Relaxed point defects in GaAl3P4 (P-43m)

Each is one defect in a periodic cell, named by the atoms that it adds and removes. Nearby atoms may have rearranged, and its site needn't be the most stable one. Unless it was free, the lattice is the bulk crystal's, which may come from another functional.

Ni in place of one Al atom (Al17Ga6NiP24, charge -1, atomic moments summing to 1.5 μB), loosely relaxed in r2SCAN:
48
Lattice="-5.4738 -5.4738 5.4738 -5.4738 5.4738 5.4738 -5.4738 0 -10.9475" pbc="T T T"
P -6.848 -1.345 -9.563
Al -8.201 0.041 -8.177
P -6.85 1.458 -6.853
P -9.586 4.11 -6.83
Al -8.195 -2.745 -5.491
Ga -5.5 0.045 -5.509
Al -8.226 2.728 -5.457
Ga -10.926 -5.436 -5.447
Ga -10.97 -0.05 -5.421
P -9.562 -4.038 -4.107
P -6.838 -1.358 -4.119
P -9.593 1.365 -4.091
P -12.242 -1.454 -4
Ni -10.938 -2.86 -2.749
Al -13.654 -0.038 -2.743
Al -8.249 -0.041 -2.731
Al -2.738 0.015 -2.736
Al -10.95 2.742 -2.736
Al -5.477 2.735 -2.736
P -9.663 -1.452 -1.465
P -6.837 -4.099 -1.371
P -4.098 -1.37 -1.371
P -12.307 1.363 -1.382
P -6.862 1.357 -1.38
P -9.577 4.129 -1.383
Al -8.248 -2.716 -0.048
Ga -10.928 -0.046 -0.048
Ga -5.481 0.002 0.001
Al -8.221 2.744 -0.013
P -9.575 -4.093 1.361
P -12.316 -1.365 1.373
P -6.86 -1.375 1.357
P -9.578 1.361 1.355
P -4.114 1.373 1.373
P -6.851 4.104 1.372
Al -5.476 -2.735 2.737
Al -13.691 0.035 2.706
Al -8.213 0.004 2.738
Al -10.947 2.741 2.721
Al -5.479 2.738 2.753
P -6.85 -4.09 4.115
P -9.566 -1.378 4.117
P -4.106 -1.363 4.102
P -6.846 1.358 4.123
Al -8.18 -2.715 5.525
Ga -10.943 0.003 5.472
Al -8.205 2.743 5.488
P -9.567 1.36 6.855

Ni in place of one Al atom (Al17Ga6NiP24, charge +1, atomic moments summing to 1.4 μB), loosely relaxed in r2SCAN:
48
Lattice="-5.4738 -5.4738 5.4738 -5.4738 5.4738 5.4738 -5.4738 0 -10.9475" pbc="T T T"
P -6.842 -1.35 -9.571
P -9.541 -1.351 -6.864
P -6.803 1.503 -6.882
P -9.604 4.118 -6.814
Al -8.184 -2.716 -5.498
Ga -10.926 -0.047 -5.468
Ga -5.439 0.051 -5.495
Al -8.24 2.765 -5.448
P -9.626 -3.975 -4.059
P -12.271 -1.489 -4.055
P -6.825 -1.353 -4.136
P -9.593 1.348 -4.1
Al -8.23 -0.044 -2.766
Ni -10.949 -2.735 -2.737
Al -13.672 -0.043 -2.71
Al -2.738 -0.007 -2.737
Al -10.949 2.746 -2.735
Al -5.504 2.731 -2.721
P -6.822 -4.09 -1.362
P -9.637 -1.491 -1.409
P -4.1 -1.378 -1.371
P -12.308 1.349 -1.374
P -6.878 1.332 -1.376
P -9.578 4.124 -1.379
Al -8.195 -2.762 0.017
Ga -10.971 -0.044 -0.008
Ga -5.479 -0.012 -0.006
Al -8.212 2.735 -0.01
P -9.568 1.34 1.343
P -9.582 -4.089 1.388
P -12.352 -1.35 1.394
P -6.841 -1.376 1.366
P -4.127 1.382 1.364
P -6.849 4.097 1.372
Al -5.447 -2.739 2.72
Al -8.212 -0.017 2.737
Al -2.715 0.061 2.706
Al -10.93 2.732 2.714
Al -13.702 0.06 2.764
Al -5.496 2.73 2.759
P -6.841 -4.086 4.087
P -9.582 -1.379 4.105
P -6.855 1.337 4.134
Ga -5.507 -5.424 5.488
Al -8.228 -2.762 5.458
Ga -10.942 -0.012 5.477
Al -8.213 2.734 5.484
P -9.55 1.336 6.851

Ni in place of one Al atom (Al17Ga6NiP24, charge +3), relaxed in r2SCAN:
48
Lattice="-5.4738 -5.4738 5.4738 -5.4738 5.4738 5.4738 -5.4738 0 -10.9475" pbc="T T T"
P -6.771 1.473 -6.928
P -9.597 4.124 -6.81
Al -8.208 -2.68 -5.483
Ga -10.899 -0.002 -5.487
Ga -5.401 0.017 -5.488
Al -8.213 2.792 -5.463
P -6.828 -1.351 -4.131
P -9.573 1.367 -4.118
P -9.673 -3.987 -4.003
P -12.232 -1.469 -4.013
Al -8.198 0.002 -2.792
Ni -10.957 -2.722 -2.728
Al -13.695 -0.001 -2.68
Al -2.738 -0.009 -2.74
Al -10.949 2.741 -2.737
Al -5.485 2.73 -2.71
P -9.664 -1.472 -1.461
P -4.098 -1.372 -1.375
P -6.866 1.342 -1.37
P -12.327 1.374 -1.354
P -9.573 4.1 -1.374
Al -8.192 -2.792 0
Ga -10.998 -0.001 0.007
Ga -5.48 -0.022 -0.013
Ga -0.079 0.019 0.009
Al -8.197 2.724 0.007
P -6.855 -1.376 1.346
P -9.559 1.334 1.347
P -9.586 -4.086 1.378
P -1.378 -1.374 1.374
P -12.33 -1.35 1.391
P -4.138 1.378 1.376
P -6.846 4.103 1.373
Al -5.463 -2.747 2.706
Al -8.21 -0.031 2.737
Al -2.732 0.025 2.68
Al -10.925 2.731 2.708
Al -13.692 0.025 2.794
Al -5.5 2.735 2.764
P -6.841 -4.084 4.096
P -9.568 -1.377 4.123
P -4.097 -1.355 4.086
P -6.859 1.335 4.126
P -12.287 1.378 4.097
Al -8.231 -2.788 5.474
Ga -10.941 -0.02 5.483
Al -8.224 2.721 5.466
P -9.556 1.339 6.842

Ni in place of one Al atom (Al17Ga6NiP24, charge -3), relaxed in r2SCAN:
48
Lattice="-5.4738 -5.4738 5.4738 -5.4738 5.4738 5.4738 -5.4738 0 -10.9475" pbc="T T T"
P -6.838 -1.36 -9.576
Al -8.155 0.036 -8.141
P -6.752 1.467 -6.944
P -9.568 -1.377 -6.838
Ga -5.573 0.038 -5.53
Al -8.159 2.666 -5.525
Al -8.263 -2.806 -5.424
Ga -10.995 -0.071 -5.413
P -6.869 -1.382 -4.095
P -9.577 1.36 -4.107
P -4.118 1.365 -4.117
P -9.67 -4.007 -4.007
P -12.223 -1.47 -4.013
Al -13.616 -0.059 -2.785
Ni -10.949 -2.74 -2.739
Al -5.5 -2.735 -2.74
Al -8.28 -0.058 -2.691
Al -2.74 0.028 -2.735
Al -10.949 2.718 -2.738
P -9.673 -1.47 -1.463
P -6.867 -4.103 -1.372
P -15.026 -1.383 -1.379
P -4.113 -1.361 -1.371
P -12.319 1.359 -1.368
P -6.856 1.374 -1.373
P -9.586 4.113 -1.372
Al -8.279 -2.685 -0.052
Ga -10.9 -0.069 -0.065
Ga -5.478 0.021 0.014
Al -8.225 2.752 -0.004
Ga -16.323 0.036 0.053
P -12.329 -1.375 1.363
P -6.854 -1.371 1.373
P -9.59 1.379 1.371
P -4.085 1.37 1.377
P -6.842 4.114 1.374
Al -10.956 -2.729 2.722
Al -13.742 0.038 2.668
Al -8.213 0.025 2.739
Al -5.453 2.742 2.742
Al -5.469 -2.73 2.752
P -6.833 -4.108 4.119
P -9.572 -1.371 4.104
P -6.834 1.38 4.104
Al -8.147 -2.686 5.527
Ga -10.95 0.021 5.464
Al -8.2 2.752 5.479
P -9.568 1.373 6.847

Ni in place of one Al atom (Al17Ga6NiP24, charge -2, atomic moments summing to 0.8 μB), loosely relaxed in r2SCAN:
48
Lattice="-5.4738 -5.4738 5.4738 -5.4738 5.4738 5.4738 -5.4738 0 -10.9475" pbc="T T T"
P -6.832 -1.342 -9.566
Al -8.167 0.062 -8.165
P -6.792 1.487 -6.897
P -9.545 -1.364 -6.842
P -9.577 4.101 -6.833
Al -8.215 -2.784 -5.457
Ga -5.529 0.065 -5.51
Al -8.203 2.692 -5.483
Ga -10.889 -5.416 -5.438
Ga -10.976 -0.075 -5.425
P -9.626 -3.998 -4.053
P -6.843 -1.366 -4.111
P -9.587 1.347 -4.089
P -12.263 -1.48 -4.047
Al -13.633 -0.067 -2.763
Ni -10.935 -2.738 -2.733
Al -5.481 -2.729 -2.741
Al -8.261 -0.067 -2.701
Al -2.736 0.016 -2.732
Al -10.945 2.731 -2.733
Al -5.497 2.745 -2.744
P -6.849 -4.09 -1.36
P -9.632 -1.473 -1.407
P -4.102 -1.365 -1.362
P -12.305 1.347 -1.378
P -6.863 1.361 -1.373
P -9.585 4.132 -1.372
Al -8.235 -2.698 -0.008
Ga -10.914 -0.065 -0.037
Ga -5.481 0.013 0.014
Al -8.224 2.752 -0.01
P -9.58 -4.096 1.378
P -12.345 -1.363 1.376
P -6.837 -1.37 1.388
P -9.58 1.372 1.366
P -4.098 1.381 1.367
P -6.844 4.109 1.373
Al -8.209 0.017 2.743
Al -13.724 0.061 2.697
Al -5.467 2.738 2.75
Al -5.45 -2.729 2.754
P -6.84 -4.096 4.106
P -9.583 -1.37 4.097
P -6.838 1.368 4.124
Al -8.184 -2.698 5.492
Ga -10.942 0.014 5.468
Al -8.195 2.752 5.494
P -9.558 1.362 6.855

Ni in place of one Al atom (Al17Ga6NiP24, atomic moments summing to 2.1 μB), relaxed in r2SCAN:
48
Lattice="-5.4738 -5.4738 5.4738 -5.4738 5.4738 5.4738 -5.4738 0 -10.9475" pbc="T T T"
Al -8.191 0.022 -8.217
P -6.794 1.424 -6.893
Ga -10.954 -5.454 -5.456
Al -8.232 -2.73 -5.461
Ga -10.94 -0.016 -5.46
Ga -5.47 0.018 -5.494
Al -8.193 2.744 -5.485
P -9.636 -4.045 -4.05
P -12.259 -1.421 -4.052
P -6.847 -1.358 -4.116
P -9.57 1.372 -4.112
Ni -10.952 -2.736 -2.734
Al -13.666 -0.016 -2.731
Al -8.231 -0.016 -2.744
Al -2.738 0.003 -2.738
Al -10.95 2.735 -2.737
Al -5.483 2.735 -2.73
P -15.051 -1.358 -1.357
P -9.638 -1.422 -1.422
P -4.103 -1.377 -1.377
P -12.329 1.373 -1.36
P -6.857 1.355 -1.369
P -9.577 4.101 -1.37
Al -8.23 -2.743 -0.021
Ga -10.957 -0.016 -0.016
Ga -5.475 -0.009 -0.003
Al -8.212 2.732 0.001
P -9.582 -4.099 1.371
P -12.328 -1.356 1.38
P -6.854 -1.377 1.359
P -1.372 -1.371 1.37
P -9.577 1.356 1.362
P -4.112 1.37 1.371
P -6.846 4.098 1.376
Al -5.468 -2.739 2.729
Al -13.708 0.023 2.743
Al -8.212 -0.009 2.737
Al -10.951 2.736 2.723
Al -5.473 2.737 2.752
P -6.843 -4.098 4.102
P -9.57 -1.379 4.114
P -4.097 -1.358 4.095
P -12.312 1.369 4.104
P -6.846 1.356 4.112
Al -8.194 -2.742 5.495
Ga -10.947 -0.009 5.475
Al -8.212 2.733 5.473
P -9.567 1.355 6.843

Ni in place of one Al atom (Al17Ga6NiP24, charge +2, atomic moments summing to 0.7 μB), relaxed in r2SCAN:
48
Lattice="-5.4738 -5.4738 5.4738 -5.4738 5.4738 5.4738 -5.4738 0 -10.9475" pbc="T T T"
P -6.835 1.491 -6.919
Al -8.191 -2.709 -5.505
Ga -10.925 -0.046 -5.458
Ga -5.419 0.035 -5.52
Al -8.248 2.771 -5.461
P -6.825 -1.351 -4.16
P -9.595 1.356 -4.116
P -9.61 -3.986 -4.036
P -12.272 -1.48 -3.988
Al -8.209 -0.021 -2.804
Ni -10.961 -2.787 -2.75
Al -13.712 -0.018 -2.689
Al -2.746 -0.014 -2.747
Al -10.958 2.738 -2.745
Al -5.49 2.719 -2.727
P -9.658 -1.486 -1.496
P -4.107 -1.383 -1.385
P -6.881 1.335 -1.391
P -12.323 1.358 -1.378
P -9.576 4.109 -1.398
Al -8.203 -2.793 -0.03
Ga -10.993 -0.047 -0.038
Ga -5.494 -0.022 -0.025
Ga -0.073 0.034 0.022
Al -8.214 2.723 -0.014
P -6.869 -1.385 1.334
P -9.575 1.319 1.323
P -9.584 -4.091 1.361
P -12.336 -1.368 1.373
P -1.39 -1.363 1.379
P -4.159 1.364 1.369
P -6.856 4.092 1.366
Al -5.479 -2.749 2.707
Al -8.223 -0.033 2.727
Al -2.759 0.025 2.694
Al -10.93 2.727 2.69
Al -13.676 0.022 2.759
Al -5.514 2.726 2.765
P -6.857 -4.086 4.097
P -9.576 -1.388 4.118
P -4.105 -1.369 4.09
P -6.867 1.319 4.134
P -12.285 1.368 4.086
P -4.148 4.122 4.141
Al -8.242 -2.791 5.487
Ga -10.946 -0.02 5.476
Al -8.228 2.723 5.47
P -9.567 1.339 6.846
